Relaxed point defects in Li6CdGe3Te2Se4S4 (C2)

Each is one defect in a periodic cell, named by the atoms that it adds and removes. Nearby atoms may have rearranged, and its site needn't be the most stable one. Unless it was free, the lattice is the bulk crystal's, which may come from another functional.

Cd in place of one S atom (Cd4Ge9Li18S11Se12Te6, charge +4), loosely relaxed in r2SCAN:
60
Lattice="6.3142 -8.8282 0.0111 6.3142 8.8282 0.0111 -0.0224 0 12.8191" pbc="T T T"
Ge 6.119 2.516 0.124
Se 4.467 -4.18 0.722
Se 10.768 -1.452 0.676
Se 4.128 1.54 0.659
Li 2.819 -2.42 1.372
Li 9.698 0.646 1.372
Li 2.636 3.395 1.363
Te 6.988 -1.166 1.554
Te 6.842 -7.339 1.919
Te 7.122 4.216 1.866
Li 4.83 0.303 2.641
Li 4.68 -5.698 2.703
Li 5.176 6.098 2.656
S 9.573 -4.097 3.246
S 3.164 -1.174 3.34
Ge 7.838 -2.845 3.542
S 9.45 1.519 3.512
Ge 1.327 -0.067 3.827
Ge 7.642 2.702 3.941
S 5.775 1.58 4.38
S 6.074 7.329 4.508
Li 3.916 3.069 4.899
Li 10.516 -0.066 4.988
Li 2.559 -2.524 5.065
Se 1.982 1.472 5.536
Se 8.404 -1.544 5.585
Se 8.334 4.066 5.743
Cd 6.303 -3.161 5.877
Cd 6.372 0.15 6.341
Cd 6.303 5.639 6.582
Cd 6.251 -6.618 6.879
Se 4.309 -1.79 6.939
Se 4.287 4.093 7.191
Se 10.378 1.006 7.28
Li 2.407 0.023 7.637
Li 8.907 -3.02 7.868
Li 8.665 2.803 7.896
S 6.66 -4.393 8.114
S 6.82 7.431 8.344
S 6.782 1.408 8.449
Ge 4.817 -3.205 8.848
Ge 4.955 2.608 8.917
Ge 11.255 -0.379 9.006
S 3.157 1.46 9.392
S 9.406 4.469 9.45
S 9.585 -1.626 9.628
Li 7.774 -5.807 10.02
Li 7.841 -0.076 10.053
Li 7.74 6.094 10.096
Te 5.571 -1.545 10.644
Te 5.557 -7.438 10.838
Te 5.821 4.116 10.894
Li 3.44 0.263 11.425
Li 9.894 3.389 11.538
Li 10.039 -2.874 11.583
Se 8.115 -4.423 12.072
Se 1.808 -1.471 12.171
Se 7.77 0.805 12.55
Ge 6.296 -3.129 12.603
Ge 6.277 8.585 12.787

Cd in place of one S atom (Cd4Ge9Li18S11Se12Te6, charge -4), loosely relaxed in r2SCAN:
60
Lattice="6.3142 -8.8282 0.0111 6.3142 8.8282 0.0111 -0.0224 0 12.8191" pbc="T T T"
Ge 6.344 -3.189 0.015
Ge 6.372 -8.692 0.174
Se 10.753 -1.322 0.516
Se 4.657 1.439 0.628
Se 4.483 -4.434 0.65
Li 3.346 3.509 0.909
Li 2.961 -2.462 1.388
Li 9.003 0.149 1.45
Te 6.876 -1.638 2.006
Te 7.275 4.291 1.956
Li 5.437 6.271 2.271
Te 7.831 -6.614 2.735
Li 4.882 0.123 2.717
Li 5.024 -5.77 2.805
S 9.425 1.547 3.399
Cd 3.598 4.693 3.404
S 3.113 -1.268 3.538
Ge 7.66 2.732 3.999
Ge 7.37 -3.397 4.121
Ge 1.397 0.041 4.095
S 5.846 7.562 4.215
S 5.833 1.508 4.416
S 5.33 -4.337 4.698
Li 10.039 -0.212 4.91
Li 3.638 2.314 4.999
Li 3.581 -2.887 5.223
Se 7.976 -1.499 5.602
Se 8.136 4.179 5.816
Se 1.857 1.069 6.208
Se 3.843 4.417 6.196
Cd 6.012 5.818 6.153
Cd 6.132 -6.023 6.424
Cd 6.169 0.041 6.58
Se 10.466 1.113 7.038
Se 4.13 -1.587 7.325
Li 8.641 -2.903 7.534
Li 8.676 2.773 7.907
S 6.719 -4.295 8.287
Li 2.231 -0.183 8.328
S 6.591 7.15 8.316
S 6.747 1.484 8.511
Ge 11.187 -0.312 8.814
Ge 4.877 2.968 8.751
Ge 4.926 -3.136 8.919
S 9.437 -1.526 9.383
S 3.171 -4.337 9.483
S 3.163 1.637 9.547
Li 7.671 -5.739 9.964
Li 7.78 0.063 10.105
Li 7.727 6.04 10.266
Te 5.655 -7.497 10.611
Te 5.625 -1.542 10.887
Te 5.749 4.318 11.046
Li 9.949 -2.65 11.441
Li 10.008 3.15 11.421
Li 3.53 0.345 11.472
Se 8.155 -4.366 12.016
Se 1.867 -1.353 12.247
Se 8.358 1.403 12.176
Ge 6.511 2.657 12.812

Cd in place of one S atom (Cd4Ge9Li18S11Se12Te6, charge +1, atomic moments summing to 0.6 μB), loosely relaxed in r2SCAN:
60
Lattice="6.3142 -8.8282 0.0111 6.3142 8.8282 0.0111 -0.0224 0 12.8191" pbc="T T T"
Ge 6.179 -3.152 0.023
Ge 6.305 2.859 0.127
Ge 6.163 8.575 0.167
Se 4.303 -4.362 0.596
Se 10.663 -1.731 0.857
Se 4.275 1.867 0.864
Li 2.774 -2.504 1.417
Li 8.979 0.152 1.488
Cd 9.349 -4.55 1.822
Te 6.785 -1.529 1.964
Te 6.899 -7.34 2.118
Te 7.011 4.422 2.125
Li 4.766 -5.637 2.729
Li 4.78 0.265 2.77
Li 5.148 6.219 2.953
S 9.454 1.573 3.394
S 3.102 -1.275 3.455
Ge 7.677 -3.34 3.765
Ge 7.713 2.727 4.02
Ge 1.364 -0.098 4.063
S 5.748 -4.329 4.447
S 5.941 1.465 4.51
S 5.898 7.537 4.693
Li 3.878 -2.92 5.042
Li 10.179 -0.007 5.059
Li 4.129 2.679 5.381
Se 8.432 -1.807 5.516
Se 8.365 4.213 5.746
Se 2.02 1.408 5.772
Cd 6.19 -5.926 6.363
Cd 6.467 -0.223 6.409
Cd 6.409 5.826 6.58
Se 4.295 -1.57 7.17
Se 10.574 1.287 7.221
Se 4.33 4.261 7.295
Li 8.735 -2.885 7.81
Li 8.722 2.914 7.903
Li 2.468 0.087 7.965
S 6.753 -4.269 8.272
S 6.767 1.521 8.407
S 6.84 7.502 8.479
Ge 4.945 -3.104 8.842
Ge 11.318 -0.151 8.948
Ge 5.035 2.78 9.016
S 3.158 -4.214 9.45
S 9.545 -1.327 9.51
S 3.249 1.654 9.723
Li 7.68 -5.641 9.936
Li 7.86 0.267 10.137
Li 7.876 6.229 10.253
Te 5.785 -1.561 10.808
Te 5.559 -7.343 10.92
Te 5.73 4.454 10.935
Li 9.71 3.25 11.431
Li 9.821 -2.655 11.477
Li 3.953 0.24 11.556
Se 8.066 -4.413 12.215
Se 1.912 -1.162 12.279
Se 8.048 1.495 12.33
Li 1.98 1.759 12.308

Cd in place of one S atom (Cd4Ge9Li18S11Se12Te6, charge +3, atomic moments summing to 0.6 μB), loosely relaxed in r2SCAN:
60
Lattice="6.3142 -8.8282 0.0111 6.3142 8.8282 0.0111 -0.0224 0 12.8191" pbc="T T T"
Se 4.426 1.429 0.557
Se 4.402 -4.264 0.718
Se 10.743 -1.43 0.657
Li 2.809 3.228 1.278
Li 2.724 -2.547 1.383
Li 9.25 0.441 1.372
Te 7.045 -1.457 1.836
Te 6.948 -7.361 1.921
Te 6.962 4.324 1.906
Li 4.765 -5.792 2.614
Li 4.877 0.199 2.648
Li 4.939 6.114 2.695
S 9.516 -4.29 3.263
S 3.104 -1.26 3.334
S 9.412 1.591 3.421
Ge 7.813 -3.033 3.744
Ge 1.281 -0.143 3.846
Ge 7.612 2.76 3.89
S 5.814 1.539 4.373
S 5.879 7.416 4.467
Li 3.913 2.954 4.922
Li 10.36 0.05 4.987
Li 3.025 -2.646 5.147
Se 8.481 -1.584 5.626
Se 2.004 1.347 5.571
Se 8.254 4.117 5.731
Cd 6.234 -3.34 5.824
Cd 6.519 0.141 6.337
Cd 6.228 5.744 6.448
Cd 6.328 -6.595 6.909
Se 4.462 -1.728 7.043
Se 4.247 4.142 7.118
Se 10.4 1.112 7.291
Li 2.403 -0.062 7.683
Li 8.877 -2.973 7.838
Li 8.669 2.901 7.924
S 6.723 -4.362 8.178
S 6.76 7.417 8.335
S 6.773 1.504 8.422
Ge 4.934 2.692 8.861
Ge 4.908 -3.161 8.958
Ge 11.227 -0.334 9.001
S 3.161 1.49 9.342
S 3.156 -4.307 9.488
S 9.494 -1.517 9.582
Li 7.8 -5.782 10.006
Li 7.8 0.099 10.093
Li 7.695 6.061 10.092
Te 5.625 -7.437 10.824
Te 5.63 -1.524 10.821
Te 5.636 4.287 10.821
Li 3.424 0.296 11.383
Li 9.861 -2.769 11.559
Li 9.83 3.243 11.553
Se 8.095 -4.47 12.107
Se 1.807 -1.473 12.173
Se 8.146 1.399 12.196
Ge 6.289 -3.2 12.766
Ge 6.275 2.644 12.773
Ge 6.277 8.599 12.803

Cd in place of one S atom (Cd4Ge9Li18S11Se12Te6, charge -1, atomic moments summing to 0.6 μB), loosely relaxed in r2SCAN:
60
Lattice="6.3142 -8.8282 0.0111 6.3142 8.8282 0.0111 -0.0224 0 12.8191" pbc="T T T"
Ge 6.33 2.729 0.043
Ge 6.343 -3.144 0.194
Se 4.369 -4.513 0.735
Se 10.711 -1.138 0.719
Se 4.47 1.514 0.69
Li 10.31 1.72 1.003
Li 2.785 -2.626 1.386
Li 2.932 3.427 1.518
Li 8.424 -0.084 1.645
Te 7.021 -7.269 1.967
Te 6.943 4.423 1.963
Te 6.767 -1.995 2.608
Li 4.888 6.271 2.723
Li 4.95 0.165 2.774
S 3.075 -1.237 3.318
S 9.283 1.535 3.279
Cd 4.952 -5.307 3.385
S 3.442 4.633 3.518
Ge 7.574 2.797 3.934
Ge 1.341 -0.049 3.959
S 5.863 1.534 4.534
S 5.862 7.567 4.471
Ge 7.929 -3.407 4.627
Li 3.786 -2.895 4.902
Li 10.331 0.206 5.093
Li 3.976 2.932 5.056
Se 1.951 1.472 5.64
Se 8.282 4.282 5.635
Cd 6.253 -5.416 5.831
Se 8.697 -1.452 5.93
Cd 6.247 5.902 6.407
Cd 6.511 -0.126 6.457
Se 4.318 -1.578 6.966
Se 10.744 1.468 7.232
Se 4.31 4.273 7.243
Li 2.437 0.089 7.736
Li 8.769 2.941 7.799
Li 8.756 -2.843 7.994
S 6.729 -4.276 8.186
S 6.828 1.581 8.41
S 6.798 7.519 8.351
Ge 4.965 -3.035 8.76
Ge 11.301 -0.086 8.883
Ge 5.015 2.767 8.922
S 3.16 -4.19 9.347
S 3.222 1.634 9.475
S 9.602 -1.273 9.625
Li 7.813 -5.535 10.012
Li 7.777 6.163 10.066
Li 7.718 0.139 10.151
Te 5.741 -7.291 10.833
Te 5.617 -1.598 10.799
Te 5.72 4.384 10.9
Li 9.784 3.311 11.346
Li 3.628 0.298 11.433
Li 9.878 -2.599 11.615
Se 1.856 -1.401 12.199
Se 8.201 -4.402 12.268
Se 8.174 1.425 12.311
Ge 6.353 8.734 12.812

Cd in place of one Se atom (Cd4Ge9Li18S12Se11Te6, charge +2), loosely relaxed in r2SCAN:
60
Lattice="6.3142 -8.8282 0.0111 6.3142 8.8282 0.0111 -0.0224 0 12.8191" pbc="T T T"
Ge 6.453 2.905 0.012
Ge 6.332 8.589 0.131
Se 4.733 1.494 0.627
Se 10.735 -1.413 0.69
Li 8.874 0.173 1.409
Li 2.921 3.199 1.369
Li 2.679 -2.403 1.567
Te 6.661 -1.782 1.921
Te 6.998 -7.338 2.008
Te 7.013 4.46 2.035
Li 4.872 0.3 2.848
Li 4.785 6.13 2.812
Li 4.826 -5.968 3.028
S 9.384 -4.309 3.396
S 9.257 1.506 3.388
S 3.099 -1.184 3.502
Ge 7.571 -3.198 3.927
Ge 7.576 2.779 3.983
Ge 1.282 -0.081 4.051
S 5.754 -4.374 4.515
S 5.769 7.557 4.517
S 5.789 1.628 4.616
Li 3.939 -2.857 5.026
Li 10.087 0.023 5.114
Li 3.824 2.999 5.09
Se 8.267 -1.699 5.642
Se 8.328 4.379 5.565
Se 1.978 1.363 5.781
Cd 6.272 5.886 6.386
Cd 6.293 -5.897 6.505
Cd 6.351 -0.067 6.499
Se 4.298 -1.653 7.24
Se 4.353 4.274 7.239
Se 10.566 1.372 7.32
Li 8.564 3.17 7.636
Li 8.778 -2.882 7.866
Li 2.46 0.027 7.881
S 6.846 -4.29 8.422
S 6.809 7.456 8.389
S 6.935 1.583 8.479
Ge 5.067 -3.08 8.942
Ge 11.339 -0.193 8.944
Ge 5.091 2.799 8.94
S 3.348 1.598 9.484
S 3.302 -4.326 9.613
S 9.5 -1.225 9.555
Li 9.432 1.967 9.722
Li 7.986 -5.63 10.067
Li 7.842 6.135 10.158
Li 7.607 0.088 10.33
Te 5.889 -7.415 10.889
Te 5.717 4.476 10.866
Te 5.611 -1.607 11.006
Li 9.812 -2.619 11.506
Li 3.569 0.399 11.514
Cd 4.103 -5.184 12.01
Se 8.211 -4.444 12.227
Se 8.46 1.783 12.236
Se 1.915 -1.388 12.264
Ge 6.121 -3.552 12.781

Cd in place of one Se atom (Cd4Ge9Li18S12Se11Te6, charge -2), loosely relaxed in r2SCAN:
60
Lattice="6.3142 -8.8282 0.0111 6.3142 8.8282 0.0111 -0.0224 0 12.8191" pbc="T T T"
Cd 4.709 -6.207 0.6
Se 10.782 -1.384 0.594
Se 4.459 1.553 0.696
Li 8.882 0.07 1.272
Li 2.581 -2.269 1.531
Li 2.737 3.284 1.451
Te 6.785 -1.66 1.937
Te 7.008 4.425 1.93
Te 7.16 -7.404 2.428
Li 4.881 6.16 2.646
Li 4.904 0.192 2.769
S 9.276 1.498 3.201
Li 4.99 -6.087 3.381
S 9.457 -4.206 3.444
S 3.226 -1.318 3.59
Ge 7.622 -3.081 3.917
Ge 7.604 2.756 3.866
Ge 1.455 -0.154 4.26
S 5.787 1.623 4.477
S 5.936 7.366 4.5
S 5.864 -4.296 4.607
Li 10.2 -0.15 4.738
Li 3.764 2.911 5.034
Li 3.943 -2.958 5.114
Se 8.32 -1.593 5.63
Se 8.368 4.192 5.585
Se 2.136 1.24 6.086
Cd 6.349 0.013 6.422
Cd 6.323 5.714 6.382
Cd 6.376 -5.99 6.52
Se 10.557 1.261 6.76
Se 4.347 -1.562 7.166
Se 4.292 4.208 7.165
Li 8.732 -2.949 7.735
Li 8.857 2.927 7.709
Li 2.46 -0.123 8.133
S 6.747 7.342 8.28
S 6.825 -4.279 8.364
S 6.854 1.655 8.355
Ge 11.24 -0.174 8.582
Ge 5.054 -3.016 8.89
Ge 5.015 2.8 8.93
S 3.194 -4.157 9.288
S 9.47 -1.314 9.272
S 3.292 1.624 9.586
Li 7.788 0.201 10.036
Li 7.778 -5.697 10.122
Li 7.76 6.14 10.134
Te 5.616 -7.436 10.4
Te 5.782 -1.505 10.833
Li 9.808 3.044 10.923
Te 5.641 4.463 10.862
Li 9.666 -2.519 11.451
Li 3.681 0.223 11.506
Se 8.14 -4.451 12.231
Se 1.927 -1.422 12.175
Se 8.178 1.574 12.153
Ge 5.987 -3.546 12.79
Ge 0.039 0.067 12.799
Ge 6.274 2.774 12.795

Cd in place of one Se atom (Cd4Ge9Li18S12Se11Te6, charge -1, atomic moments summing to 0.6 μB), loosely relaxed in r2SCAN:
60
Lattice="6.3142 -8.8282 0.0111 6.3142 8.8282 0.0111 -0.0224 0 12.8191" pbc="T T T"
Ge 6.322 8.652 0.026
Se 10.728 -1.478 0.634
Cd 4.434 -5.948 0.67
Se 4.454 1.534 0.659
Li 8.907 0.104 1.349
Li 2.736 3.28 1.388
Li 2.718 -2.486 1.454
Te 7.018 4.383 1.934
Te 6.824 -1.615 1.969
Te 7.014 -7.378 2.199
Li 4.873 6.092 2.717
Li 4.914 0.208 2.757
S 9.305 1.469 3.309
Li 4.961 -6.062 3.387
S 9.435 -4.263 3.408
S 3.198 -1.322 3.446
Ge 7.646 -3.09 3.925
Ge 7.619 2.749 3.904
Ge 1.419 -0.156 4.063
S 5.803 1.615 4.486
S 5.912 7.404 4.479
S 5.868 -4.291 4.591
Li 10.222 -0.106 4.927
Li 3.937 -2.933 5.031
Li 3.835 2.953 5.032
Se 8.378 4.224 5.59
Se 8.358 -1.64 5.671
Se 2.107 1.271 5.856
Cd 6.377 -0.021 6.406
Cd 6.36 5.791 6.404
Cd 6.408 -5.95 6.51
Se 10.623 1.299 6.981
Se 4.357 -1.588 7.114
Se 4.334 4.247 7.162
Li 8.817 2.955 7.716
Li 8.769 -2.947 7.805
Li 2.495 -0.062 7.939
S 6.863 1.63 8.345
S 6.807 7.417 8.328
S 6.833 -4.283 8.394
Ge 11.305 -0.153 8.765
Ge 5.043 -3.024 8.87
Ge 5.029 2.788 8.894
S 3.193 -4.168 9.295
S 9.529 -1.312 9.378
S 3.262 1.631 9.481
Li 7.764 0.169 10.038
Li 7.819 -5.667 10.133
Li 7.777 6.122 10.116
Te 5.666 -7.394 10.659
Te 5.719 -1.475 10.809
Li 9.719 2.995 10.889
Te 5.659 4.418 10.851
Li 9.69 -2.601 11.444
Li 3.613 0.28 11.442
Se 8.107 -4.414 12.228
Se 1.92 -1.452 12.196
Se 8.162 1.514 12.175
Ge 5.983 -3.448 12.803
Ge 6.276 2.753 12.791

Cd in place of one Te atom (Cd4Ge9Li18S12Se12Te5, charge +2), relaxed in r2SCAN:
60
Lattice="6.3142 -8.8282 0.0111 6.3142 8.8282 0.0111 -0.0224 0 12.8191" pbc="T T T"
Ge 6.308 -3.065 0.027
Se 4.523 -4.514 0.59
Se 4.398 1.52 0.615
Cd 6.597 -6.393 0.703
Se 10.785 -1.355 0.687
Li 9.017 0.271 1.347
Li 3.467 3.747 1.286
Li 2.594 -2.679 1.391
Te 6.895 -1.51 2.02
Te 6.886 4.315 1.959
Li 4.804 0.263 2.729
Li 4.905 6.162 2.736
Li 4.405 -5.347 2.953
S 9.387 1.577 3.295
S 9.485 -4.215 3.441
S 3.098 -1.353 3.403
Ge 7.606 2.704 3.916
Ge 7.662 -3.119 3.973
S 5.901 -4.399 4.479
Ge 1.468 -0.469 4.456
S 5.833 1.498 4.482
S 5.857 7.419 4.555
Li 10.131 -0.027 4.913
Li 3.955 2.919 4.963
Li 4.003 -2.983 5.089
Se 8.357 4.194 5.607
Se 8.321 -1.645 5.681
Se 2.014 1.335 5.726
Cd 6.161 -6.002 6.496
Cd 6.322 -0.081 6.47
Cd 6.3 5.598 6.503
Se 10.491 1.204 7.053
Se 4.282 -1.635 7.188
Se 4.232 4.136 7.158
Li 8.69 -3.034 7.776
Li 8.719 2.918 7.82
Li 2.413 -0.045 7.937
S 6.767 7.361 8.281
S 6.736 -4.354 8.366
S 6.78 1.548 8.387
Ge 11.223 -0.309 8.732
Ge 4.938 -3.149 8.889
Ge 4.961 2.72 8.914
S 3.136 -4.256 9.433
S 9.475 -1.456 9.389
S 3.185 1.582 9.507
Li 7.718 -5.746 10.059
Li 7.83 0.166 10.059
Li 7.757 6.153 10.152
Te 5.58 -7.517 10.616
Te 5.684 -1.528 10.846
Te 5.679 4.352 10.851
Li 9.831 3.162 11.311
Li 9.989 -2.563 11.441
Li 3.55 0.273 11.454
Se 1.84 -1.354 12.247
Se 8.176 1.474 12.175
Se 8.104 -4.484 12.31
Ge 6.296 2.67 12.778
Ge 6.285 8.77 12.821

Cd in place of one Te atom (Cd4Ge9Li18S12Se12Te5, charge +4), loosely relaxed in r2SCAN:
60
Lattice="6.3142 -8.8282 0.0111 6.3142 8.8282 0.0111 -0.0224 0 12.8191" pbc="T T T"
Ge 6.307 2.728 0.027
Ge 6.198 -3.286 0.153
Se 4.437 1.389 0.646
Se 4.277 -4.433 0.652
Se 10.51 -1.426 0.737
Li 2.605 -2.733 1.517
Li 8.84 0.392 1.457
Li 3.266 3.503 1.566
Te 6.905 -1.624 2.036
Te 6.844 4.306 2.036
Li 4.721 -5.63 2.767
Li 4.876 0.153 2.845
Li 4.888 6.101 2.844
S 3.081 -1.359 3.442
S 9.398 1.583 3.404
S 9.495 -4.219 3.599
Ge 7.63 2.721 4.023
Ge 7.628 -3.161 4.051
S 5.839 -4.416 4.452
Ge 1.469 -0.484 4.519
S 5.822 1.538 4.52
S 5.842 7.432 4.62
Li 10.097 -0.051 5.005
Li 3.973 -3.015 5.096
Li 3.966 2.927 5.096
Se 8.254 -1.627 5.721
Se 8.317 4.234 5.699
Se 2.003 1.338 5.762
Cd 6.116 -6.047 6.381
Cd 6.242 -0.08 6.47
Cd 6.265 5.641 6.573
Se 10.452 1.233 7.135
Se 4.225 -1.632 7.235
Se 4.161 4.215 7.273
Li 8.58 -2.923 7.83
Li 2.394 -0.003 7.948
Li 8.651 2.948 7.879
S 6.654 -4.409 8.263
S 6.709 1.565 8.43
S 6.773 7.418 8.397
Ge 11.221 -0.274 8.749
Ge 4.904 -3.183 8.88
Ge 4.986 2.824 8.968
S 3.101 -4.256 9.488
S 9.505 -1.386 9.5
S 3.177 1.626 9.594
Li 7.961 -5.306 9.927
Li 7.846 0.244 10.052
Li 7.797 6.167 10.205
Te 5.503 -7.352 10.742
Te 5.941 -1.779 10.85
Te 5.614 4.421 10.963
Li 4.292 0.203 11.195
Li 9.68 3.27 11.449
Li 9.683 -2.71 11.47
Cd 2.068 1.666 12.019
Se 8.094 1.472 12.199
Se 8.141 -4.558 12.427
Ge 12.12 -0.436 12.405
Se 1.701 -1.027 12.478

Cd in place of one Te atom (Cd4Ge9Li18S12Se12Te5, charge -2), loosely relaxed in r2SCAN:
60
Lattice="6.3142 -8.8282 0.0111 6.3142 8.8282 0.0111 -0.0224 0 12.8191" pbc="T T T"
Ge 6.226 8.621 0.052
Se 4.415 -4.325 0.609
Se 10.68 -1.578 0.633
Se 3.709 1.593 0.931
Li 3.426 4.014 1.147
Li 9.097 0.23 1.299
Li 2.671 -2.602 1.501
Cd 1.332 1.185 1.713
Te 6.918 4.279 1.924
Te 6.854 -1.433 1.981
Li 4.683 -5.575 2.733
Li 4.585 0.181 2.764
Li 4.941 6.145 2.803
S 9.396 1.556 3.327
S 9.395 -4.195 3.431
S 3.01 -1.4 3.575
Ge 7.592 -3.06 3.932
Ge 7.602 2.744 3.88
Ge 1.238 -0.047 4.009
S 5.801 1.52 4.428
S 5.839 -4.362 4.451
S 5.775 7.443 4.586
Li 10.134 -0.048 4.982
Li 3.816 2.882 4.988
Li 3.839 -3.038 5.064
Se 8.233 -1.619 5.693
Se 8.296 4.131 5.688
Se 2.051 1.291 5.881
Cd 6.236 -0.004 6.429
Cd 6.278 5.74 6.391
Cd 6.357 -5.959 6.457
Se 10.596 1.297 7.081
Se 4.267 -1.646 7.162
Se 4.292 4.136 7.181
Li 8.773 -3.007 7.763
Li 8.744 2.877 7.87
Li 2.423 -0.032 7.96
S 6.788 7.38 8.313
S 6.781 -4.279 8.385
S 6.783 1.515 8.407
Ge 11.309 -0.2 8.794
Ge 4.973 -3.071 8.905
Ge 4.987 2.74 8.986
S 9.533 -1.383 9.34
S 3.215 -4.265 9.438
S 3.227 1.555 9.575
Li 7.772 -5.719 10.082
Li 7.865 0.151 10.11
Li 7.689 6.011 10.087
Te 5.736 -7.508 10.724
Te 5.612 -1.419 10.88
Te 5.703 4.276 10.923
Li 9.887 -2.665 11.347
Li 10.073 3.242 11.358
Li 3.299 0.28 11.668
Se 8.553 1.475 12.058
Se 8.087 -4.33 12.159
Se 1.705 -1.618 12.206
Ge 6.257 -3.083 12.82
Ge 6.379 2.248 12.795

Cd in place of one Te atom (Cd4Ge9Li18S12Se12Te5, charge +3, atomic moments summing to 0.6 μB), loosely relaxed in r2SCAN:
60
Lattice="6.3142 -8.8282 0.0111 6.3142 8.8282 0.0111 -0.0224 0 12.8191" pbc="T T T"
Ge 6.302 2.748 0.022
Ge 6.189 -3.283 0.149
Se 4.417 1.442 0.633
Se 4.264 -4.421 0.659
Se 10.595 -1.47 0.811
Li 8.941 0.353 1.405
Li 2.616 -2.686 1.507
Li 3.291 3.606 1.49
Te 6.9 -1.605 2.025
Te 6.848 4.33 2.044
Li 4.732 -5.647 2.752
Li 4.857 0.193 2.805
Li 4.877 6.083 2.868
S 9.387 1.585 3.385
S 3.087 -1.337 3.47
S 9.461 -4.243 3.594
Ge 7.614 -3.149 4.039
Ge 7.626 2.733 4.003
S 5.82 -4.402 4.447
Ge 1.462 -0.474 4.535
S 5.82 1.543 4.511
S 5.844 7.426 4.64
Li 10.095 -0.046 4.981
Li 3.944 -3.016 5.105
Li 3.962 2.93 5.104
Se 8.257 -1.622 5.716
Se 8.301 4.234 5.703
Se 1.987 1.357 5.77
Cd 6.095 -6.014 6.403
Cd 6.258 -0.057 6.471
Cd 6.27 5.665 6.621
Se 10.443 1.239 7.099
Se 4.241 -1.608 7.229
Se 4.176 4.207 7.283
Li 8.647 -2.887 7.857
Li 8.672 2.949 7.879
Li 2.413 0.02 7.962
S 6.696 -4.345 8.237
S 6.716 1.573 8.439
S 6.787 7.459 8.4
Ge 11.251 -0.181 8.785
Ge 4.931 -3.155 8.879
Ge 4.975 2.812 8.998
S 3.123 -4.231 9.475
S 9.546 -1.354 9.522
S 3.177 1.62 9.639
Li 7.838 -5.42 9.935
Li 7.864 0.26 10.074
Li 7.871 6.248 10.242
Te 5.488 -7.405 10.808
Te 5.939 -1.735 10.859
Te 5.619 4.443 10.951
Li 4.08 0.067 11.284
Li 9.714 3.283 11.433
Li 9.646 -2.666 11.565
Ge 5.805 7.887 12.003
Cd 1.901 1.584 12.082
Se 8.11 1.511 12.204
Se 8.091 -4.59 12.392
Se 1.852 -1.075 12.47

Cd in place of one Te atom (Cd4Ge9Li18S12Se12Te5, charge +1, atomic moments summing to 0.6 μB), loosely relaxed in r2SCAN:
60
Lattice="6.3142 -8.8282 0.0111 6.3142 8.8282 0.0111 -0.0224 0 12.8191" pbc="T T T"
Ge 6.327 -3.11 0.051
Se 4.552 -4.562 0.647
Se 4.403 1.524 0.625
Se 10.791 -1.389 0.674
Cd 6.63 -6.453 0.817
Li 3.499 3.76 1.308
Li 2.661 -2.628 1.428
Li 9.049 0.266 1.351
Te 6.925 -1.52 2.016
Te 6.891 4.341 1.972
Li 4.777 0.199 2.728
Li 4.845 6.177 2.796
Li 4.376 -5.348 3.032
S 9.362 1.556 3.317
S 3.096 -1.354 3.39
S 9.437 -4.25 3.462
Ge 7.584 2.701 3.93
Ge 7.633 -3.124 3.998
Ge 1.316 -0.151 3.954
S 5.851 -4.346 4.537
S 5.793 1.51 4.472
S 5.839 7.43 4.509
Li 10.175 -0.067 4.933
Li 3.858 2.89 5.03
Li 3.9 -2.913 5.067
Se 8.348 4.179 5.617
Se 8.299 -1.634 5.692
Se 2.041 1.276 5.732
Cd 6.281 -0.08 6.448
Cd 6.324 5.735 6.38
Cd 6.306 -6.059 6.458
Se 10.533 1.227 7.064
Se 4.276 -1.648 7.221
Se 4.3 4.191 7.159
Li 8.709 -3.033 7.781
Li 8.729 2.905 7.817
Li 2.378 -0.043 7.88
S 6.759 7.36 8.315
S 6.759 -4.373 8.368
S 6.782 1.538 8.376
Ge 11.23 -0.295 8.743
Ge 4.956 -3.182 8.886
Ge 4.971 2.733 8.89
S 9.466 -1.433 9.398
S 3.155 -4.289 9.455
S 3.204 1.578 9.485
Li 7.727 -5.769 10.062
Li 7.807 0.169 10.068
Li 7.775 6.138 10.143
Te 5.59 -7.512 10.641
Te 5.693 4.355 10.848
Te 5.686 -1.565 10.871
Li 9.982 -2.59 11.428
Li 3.559 0.287 11.448
Li 9.855 3.149 11.35
Se 1.857 -1.367 12.237
Se 8.175 1.47 12.186
Se 8.115 -4.545 12.338
Ge 6.301 2.681 12.797
Ge 6.294 8.742 12.82

Cd in place of one Ge atom (Cd4Ge8Li18S12Se12Te6, charge -2), loosely relaxed in r2SCAN:
60
Lattice="6.3142 -8.8282 0.0111 6.3142 8.8282 0.0111 -0.0224 0 12.8191" pbc="T T T"
Ge 6.313 2.619 0.012
Ge 6.315 8.662 0.013
Se 10.75 -1.379 0.639
Se 4.152 -4.579 0.719
Se 4.455 1.406 0.651
Li 2.73 -2.713 1.357
Li 2.851 3.269 1.372
Li 9.029 0.309 1.472
Te 6.922 -7.338 1.986
Te 6.841 4.322 1.981
Te 6.98 -1.463 2.103
Li 4.777 6.095 2.714
Li 4.743 -5.69 2.753
Li 4.903 0.153 2.788
S 3.05 -1.324 3.323
S 9.409 -4.27 3.444
S 9.357 1.583 3.49
Ge 1.288 -0.152 3.895
Ge 7.625 -3.071 3.969
Ge 7.572 2.761 3.967
S 5.833 -4.345 4.469
S 5.767 1.585 4.541
S 5.803 7.45 4.454
Li 3.87 -2.981 4.885
Li 3.824 2.956 5.048
Li 10.129 -0.063 5.074
Se 1.976 1.279 5.664
Se 8.296 4.273 5.652
Se 8.331 -1.706 5.807
Cd 6.302 -5.917 6.422
Cd 6.301 -0.11 6.42
Cd 6.303 5.863 6.422
Se 4.273 -1.708 7.036
Se 10.63 1.279 7.177
Se 4.31 4.273 7.187
Li 2.477 -0.062 7.768
Li 8.781 2.957 7.792
Li 8.736 -2.98 7.956
S 6.838 1.586 8.298
S 6.771 -4.341 8.373
S 6.805 7.451 8.39
Ge 4.982 -3.067 8.877
Ge 11.318 -0.152 8.945
Ge 5.033 2.762 8.871
S 3.199 -4.27 9.396
S 3.248 1.586 9.351
S 9.556 -1.323 9.518
Li 7.701 0.152 10.049
Li 7.86 -5.688 10.086
Li 7.831 6.094 10.126
Te 5.623 -1.465 10.728
Te 5.682 -7.34 10.857
Te 5.765 4.321 10.86
Li 3.578 0.31 11.367
Li 9.881 -2.712 11.479
Li 9.75 3.264 11.466
Se 8.458 -4.575 12.116
Se 1.857 -1.377 12.199
Se 8.146 1.402 12.189
Cd 6.293 -3.398 12.826
